Relaxed structures from a DFT study of the reaction NH3(g) → NH2* + H* (dissociative adsorption; NH2 goes to the Si adatom and H to the Si rest atom) at an adatom and the nearest rest atom (bare Si and bare Si) on clean Si(111)-2×2 with adatoms

They can include metastable forms, forms that only their symmetry keeps from distorting, and reference structures, such as a clean host or a free molecule. Many lattices were held, and may come from another functional. Learned potentials proposed many of the starting structures, and made any amorphous part.

A slab (15 H, 1 N and 99 Si atoms), relaxed in r2SCAN+rVV10 with the first 36 atoms held:
115
Lattice="13.3149 0 0 6.6575 11.5311 0 0 0 27.5" pbc="T T F"
H 0 0 6
H 6.657 0 6
H 3.329 1.922 6
H 9.986 1.922 6
H 6.658 3.844 6
H 13.315 3.844 6
H 3.329 5.766 6
H 9.986 5.766 6
H 6.657 7.687 6
H 13.315 7.687 6
H 9.986 9.609 6
H 16.644 9.609 6
Si 0 0 7.49
Si 6.657 0 7.49
Si 3.329 1.922 7.49
Si 9.986 1.922 7.49
Si 6.658 3.844 7.49
Si 13.315 3.844 7.49
Si 3.329 5.766 7.49
Si 9.986 5.766 7.49
Si 6.657 7.687 7.49
Si 13.315 7.687 7.49
Si 9.986 9.609 7.49
Si 16.644 9.609 7.49
Si 2.219 0 8.275
Si 8.877 0 8.275
Si 5.548 1.922 8.275
Si 12.205 1.922 8.275
Si 2.219 3.844 8.275
Si 8.877 3.844 8.275
Si 5.548 5.766 8.275
Si 12.205 5.766 8.275
Si 8.877 7.687 8.275
Si 15.534 7.687 8.275
Si 5.548 9.609 8.275
Si 12.205 9.609 8.275
Si 2.215 0.006 10.638
Si 5.543 1.921 10.583
Si 12.213 1.922 10.635
Si 2.215 3.837 10.637
Si 8.874 3.849 10.635
Si 5.555 5.765 10.637
Si 12.209 5.77 10.583
Si 8.873 7.681 10.638
Si 15.53 7.693 10.637
Si 5.551 9.604 10.583
Si 12.212 9.61 10.638
Si 15.531 11.525 10.635
Si 4.449 0.02 11.395
Si 7.734 1.921 11.382
Si 4.449 3.823 11.394
Si 11.114 3.873 11.381
Si 14.401 5.765 11.395
Si 4.45 7.707 11.394
Si 11.108 7.668 11.394
Si 7.744 9.608 11.396
Si 17.771 11.501 11.381
Si 1.109 1.921 11.46
Si 7.767 5.764 11.458
Si 14.425 9.609 11.459
Si 4.479 0.065 13.749
Si 7.693 1.922 13.723
Si 4.478 3.777 13.748
Si 11.134 3.909 13.722
Si 11.131 7.618 13.748
Si 17.788 7.755 13.749
Si 17.79 11.465 13.722
Si 1.109 1.922 13.838
Si 7.765 5.764 13.835
Si 14.347 5.761 13.751
Si 7.689 9.614 13.751
Si 14.424 9.608 13.835
Si 9.988 1.921 14.13
Si 3.329 5.764 14.173
Si 9.986 9.609 14.173
Si 9.978 5.758 14.65
Si 13.31 0.011 14.654
Si 3.323 1.921 14.657
Si 6.664 3.844 14.651
Si 13.311 3.834 14.656
Si 6.66 7.682 14.653
Si 13.317 7.691 14.654
Si 16.637 9.614 14.651
Si 13.324 11.528 14.65
Si 9.98 1.924 16.363
Si 16.635 5.768 16.449
Si 9.98 9.613 16.45
Si 6.598 0.129 17.053
Si 3.471 1.924 17.062
Si 6.595 3.715 17.053
Si 13.229 3.958 17.06
Si 10.124 5.752 17.051
Si 13.239 7.565 17.06
Si 6.584 7.809 17.058
Si 16.784 9.625 17.053
Si 19.885 11.419 17.059
Si 8.953 0.138 17.574
Si 12.037 1.923 17.584
Si 8.95 3.707 17.572
Si 15.579 3.939 17.571
Si 5.439 5.758 17.566
Si 15.588 7.603 17.567
Si 8.932 7.774 17.566
Si 12.097 9.617 17.567
Si 8.92 11.44 17.569
Si 5.555 1.921 18.168
Si 12.199 5.762 18.164
Si 18.86 9.612 18.162
Si 9.968 1.925 18.846
Si 16.642 5.768 18.849
Si 9.983 9.608 18.85
N 9.841 1.942 20.861
H 8.855 1.95 21.123
H 10.287 2.774 21.246
H 10.279 1.116 21.265

A slab (15 H, 1 N and 99 Si atoms), relaxed in r2SCAN+rVV10 with the first 36 atoms held:
115
Lattice="13.3149 0 0 6.6575 11.5311 0 0 0 27.5" pbc="T T F"
H 0 0 6
H 6.657 0 6
H 3.329 1.922 6
H 9.986 1.922 6
H 6.658 3.844 6
H 13.315 3.844 6
H 3.329 5.766 6
H 9.986 5.766 6
H 6.657 7.687 6
H 13.315 7.687 6
H 9.986 9.609 6
H 16.644 9.609 6
Si 0 0 7.49
Si 6.657 0 7.49
Si 3.329 1.922 7.49
Si 9.986 1.922 7.49
Si 6.658 3.844 7.49
Si 13.315 3.844 7.49
Si 3.329 5.766 7.49
Si 9.986 5.766 7.49
Si 6.657 7.687 7.49
Si 13.315 7.687 7.49
Si 9.986 9.609 7.49
Si 16.644 9.609 7.49
Si 2.219 0 8.275
Si 8.877 0 8.275
Si 5.548 1.922 8.275
Si 12.205 1.922 8.275
Si 2.219 3.844 8.275
Si 8.877 3.844 8.275
Si 5.548 5.766 8.275
Si 12.205 5.766 8.275
Si 8.877 7.687 8.275
Si 15.534 7.687 8.275
Si 5.548 9.609 8.275
Si 12.205 9.609 8.275
Si 2.213 0.005 10.637
Si 5.545 1.922 10.583
Si 12.208 1.921 10.635
Si 8.876 3.849 10.635
Si 15.528 3.838 10.637
Si 5.555 5.768 10.637
Si 12.208 5.768 10.584
Si 8.874 7.682 10.638
Si 15.531 7.692 10.638
Si 5.55 9.606 10.584
Si 12.213 9.607 10.637
Si 15.534 11.525 10.635
Si 4.449 0.019 11.388
Si 7.736 1.921 11.38
Si 4.45 3.824 11.387
Si 11.114 3.873 11.389
Si 14.4 5.765 11.397
Si 4.45 7.709 11.397
Si 11.109 7.666 11.397
Si 7.742 9.608 11.398
Si 17.771 11.5 11.39
Si 14.42 1.921 11.454
Si 7.769 5.765 11.454
Si 14.427 9.609 11.455
Si 4.479 0.055 13.741
Si 7.714 1.921 13.719
Si 4.479 3.786 13.74
Si 11.13 3.903 13.731
Si 17.788 11.469 13.732
Si 14.403 1.921 13.828
Si 7.775 5.775 13.828
Si 14.344 5.756 13.754
Si 11.131 7.612 13.753
Si 17.786 7.76 13.754
Si 7.686 9.616 13.754
Si 14.433 9.6 13.829
Si 9.995 1.92 14.175
Si 16.641 5.768 14.173
Si 9.984 9.602 14.173
Si 3.311 1.921 14.605
Si 6.675 3.848 14.62
Si 13.332 11.525 14.622
Si 13.308 0.007 14.67
Si 13.308 3.835 14.669
Si 9.981 5.754 14.666
Si 6.658 7.682 14.654
Si 13.318 7.691 14.655
Si 16.639 9.619 14.668
Si 9.992 1.922 16.408
Si 16.623 5.782 16.449
Si 9.965 9.599 16.449
Si 6.685 0.017 17.017
Si 3.338 1.922 16.997
Si 6.683 3.826 17.015
Si 13.197 3.933 17.074
Si 10.118 5.737 17.07
Si 13.238 7.55 17.061
Si 6.581 7.824 17.06
Si 16.777 9.638 17.073
Si 19.853 11.442 17.074
Si 9.005 0.168 17.649
Si 9.003 3.676 17.645
Si 15.545 3.966 17.575
Si 5.422 5.785 17.574
Si 15.585 7.613 17.569
Si 8.927 7.762 17.567
Si 12.079 9.589 17.574
Si 8.885 11.41 17.578
Si 11.995 1.922 17.658
Si 5.547 1.922 17.753
Si 12.197 5.759 18.167
Si 18.856 9.614 18.168
Si 16.633 5.773 18.856
Si 9.974 9.599 18.857
Si 9.945 1.925 19.077
H 5.532 1.923 19.246
N 9.756 1.93 20.779
H 9.966 1.098 21.313
H 9.96 2.767 21.307

A slab (15 H, 1 N and 99 Si atoms), relaxed in r2SCAN+rVV10 with the first 36 atoms held:
115
Lattice="13.3149 0 0 6.6575 11.5311 0 0 0 27.5" pbc="T T F"
H 0 0 6
H 6.657 0 6
H 3.329 1.922 6
H 9.986 1.922 6
H 6.658 3.844 6
H 13.315 3.844 6
H 3.329 5.766 6
H 9.986 5.766 6
H 6.657 7.687 6
H 13.315 7.687 6
H 9.986 9.609 6
H 16.644 9.609 6
Si 0 0 7.49
Si 6.657 0 7.49
Si 3.329 1.922 7.49
Si 9.986 1.922 7.49
Si 6.658 3.844 7.49
Si 13.315 3.844 7.49
Si 3.329 5.766 7.49
Si 9.986 5.766 7.49
Si 6.657 7.687 7.49
Si 13.315 7.687 7.49
Si 9.986 9.609 7.49
Si 16.644 9.609 7.49
Si 2.219 0 8.275
Si 8.877 0 8.275
Si 5.548 1.922 8.275
Si 12.205 1.922 8.275
Si 2.219 3.844 8.275
Si 8.877 3.844 8.275
Si 5.548 5.766 8.275
Si 12.205 5.766 8.275
Si 8.877 7.687 8.275
Si 15.534 7.687 8.275
Si 5.548 9.609 8.275
Si 12.205 9.609 8.275
Si 2.212 0.003 10.634
Si 5.548 1.922 10.584
Si 12.207 1.921 10.636
Si 15.527 3.839 10.634
Si 8.878 3.852 10.634
Si 5.555 5.77 10.634
Si 12.206 5.765 10.591
Si 8.877 7.685 10.636
Si 15.534 7.688 10.635
Si 5.548 9.609 10.59
Si 12.213 9.604 10.634
Si 15.535 11.522 10.634
Si 4.449 0.018 11.376
Si 7.746 1.922 11.376
Si 14.42 1.92 11.448
Si 4.449 3.826 11.379
Si 11.109 3.865 11.401
Si 7.77 5.768 11.447
Si 14.399 5.766 11.4
Si 4.45 7.71 11.399
Si 11.109 7.666 11.401
Si 7.742 9.608 11.4
Si 14.428 9.603 11.446
Si 17.766 11.509 11.401
Si 4.466 0.044 13.721
Si 7.715 1.92 13.721
Si 4.466 3.796 13.726
Si 14.4 1.92 13.82
Si 11.133 3.905 13.754
Si 7.78 5.785 13.82
Si 14.354 5.763 13.752
Si 11.134 7.622 13.755
Si 4.475 7.747 13.752
Si 7.695 9.608 13.752
Si 14.438 9.584 13.818
Si 17.79 11.465 13.755
Si 9.995 1.919 14.198
Si 16.641 5.77 14.201
Si 9.984 9.6 14.197
Si 3.312 1.919 14.577
Si 6.667 3.856 14.578
Si 13.325 11.514 14.57
Si 0.004 0.002 14.665
Si 13.319 3.837 14.661
Si 9.981 5.763 14.664
Si 6.661 7.681 14.66
Si 13.32 7.69 14.664
Si 16.639 9.606 14.663
Si 10.002 1.91 16.478
Si 3.33 5.764 16.481
Si 9.989 9.589 16.478
Si 3.289 1.917 16.962
Si 6.682 3.875 16.963
Si 13.342 11.484 16.954
Si 13.241 3.947 17.063
Si 10.129 5.772 17.066
Si 13.264 7.552 17.067
Si 6.604 7.803 17.061
Si 16.785 9.586 17.067
Si 19.895 11.409 17.067
Si 5.553 1.912 17.501
Si 8.987 0.092 17.609
Si 12.087 1.912 17.595
Si 8.985 3.734 17.606
Si 15.578 3.978 17.612
Si 5.41 5.795 17.612
Si 15.602 7.57 17.596
Si 8.943 7.785 17.594
Si 12.072 9.559 17.609
Si 8.917 11.383 17.605
Si 12.211 5.755 18.157
Si 5.553 9.598 18.159
Si 9.998 1.917 18.993
Si 3.329 5.766 19.008
Si 9.986 9.597 18.991
N 5.553 1.907 19.438
H 5.053 1.09 19.796
H 6.51 1.881 19.799
H 5.096 2.748 19.799

A slab (15 H, 1 N and 99 Si atoms, net moment 2 μB), relaxed in r2SCAN+rVV10 with the first 36 atoms held:
115
Lattice="13.3149 0 0 6.6575 11.5311 0 0 0 27.5" pbc="T T F"
H 0 0 6
H 6.657 0 6
H 3.329 1.922 6
H 9.986 1.922 6
H 6.658 3.844 6
H 13.315 3.844 6
H 3.329 5.766 6
H 9.986 5.766 6
H 6.657 7.687 6
H 13.315 7.687 6
H 9.986 9.609 6
H 16.644 9.609 6
Si 0 0 7.49
Si 6.657 0 7.49
Si 3.329 1.922 7.49
Si 9.986 1.922 7.49
Si 6.658 3.844 7.49
Si 13.315 3.844 7.49
Si 3.329 5.766 7.49
Si 9.986 5.766 7.49
Si 6.657 7.687 7.49
Si 13.315 7.687 7.49
Si 9.986 9.609 7.49
Si 16.644 9.609 7.49
Si 2.219 0 8.275
Si 8.877 0 8.275
Si 5.548 1.922 8.275
Si 12.205 1.922 8.275
Si 2.219 3.844 8.275
Si 8.877 3.844 8.275
Si 5.548 5.766 8.275
Si 12.205 5.766 8.275
Si 8.877 7.687 8.275
Si 15.534 7.687 8.275
Si 5.548 9.609 8.275
Si 12.205 9.609 8.275
Si 2.212 0.005 10.635
Si 5.549 1.922 10.584
Si 12.207 1.923 10.636
Si 15.527 3.84 10.635
Si 8.879 3.854 10.635
Si 5.556 5.77 10.635
Si 12.208 5.766 10.588
Si 8.877 7.686 10.636
Si 15.536 7.689 10.635
Si 5.548 9.608 10.589
Si 12.213 9.605 10.634
Si 15.535 11.524 10.634
Si 4.45 0.019 11.377
Si 7.747 1.923 11.379
Si 14.42 1.924 11.447
Si 4.45 3.825 11.379
Si 11.112 3.866 11.399
Si 7.771 5.77 11.446
Si 14.4 5.766 11.398
Si 4.453 7.71 11.399
Si 11.111 7.665 11.398
Si 7.742 9.609 11.399
Si 14.428 9.606 11.446
Si 17.767 11.509 11.399
Si 4.464 0.048 13.723
Si 7.714 1.923 13.725
Si 4.464 3.801 13.724
Si 14.398 1.925 13.817
Si 11.134 3.908 13.752
Si 7.781 5.789 13.818
Si 14.352 5.766 13.751
Si 11.134 7.627 13.75
Si 4.476 7.75 13.752
Si 7.693 9.613 13.751
Si 14.439 9.588 13.818
Si 17.789 11.469 13.751
Si 9.995 1.924 14.196
Si 16.639 5.775 14.201
Si 9.981 9.604 14.197
Si 3.31 1.924 14.576
Si 6.667 3.862 14.577
Si 13.324 11.516 14.576
Si 13.317 0.007 14.662
Si 13.318 3.843 14.663
Si 9.984 5.767 14.66
Si 6.661 7.686 14.662
Si 13.319 7.692 14.662
Si 16.641 9.61 14.663
Si 10 1.927 16.473
Si 16.641 5.777 16.476
Si 9.981 9.601 16.474
Si 3.282 1.926 16.963
Si 6.679 3.886 16.964
Si 13.339 11.497 16.964
Si 13.236 3.961 17.066
Si 10.123 5.783 17.064
Si 13.262 7.566 17.065
Si 6.599 7.819 17.064
Si 16.784 9.598 17.065
Si 19.889 11.423 17.065
Si 5.546 1.925 17.507
Si 8.985 0.107 17.61
Si 12.08 1.929 17.603
Si 8.983 3.742 17.609
Si 15.574 3.993 17.614
Si 5.405 5.809 17.615
Si 15.602 7.579 17.603
Si 8.939 7.8 17.602
Si 12.064 9.573 17.609
Si 8.914 11.389 17.609
Si 12.205 5.771 18.158
Si 18.863 9.614 18.166
Si 9.994 1.926 18.993
Si 16.641 5.777 19.005
Si 9.985 9.607 18.993
N 5.542 1.93 19.444
H 5.039 1.115 19.803
H 6.497 1.905 19.808
H 5.083 2.772 19.8
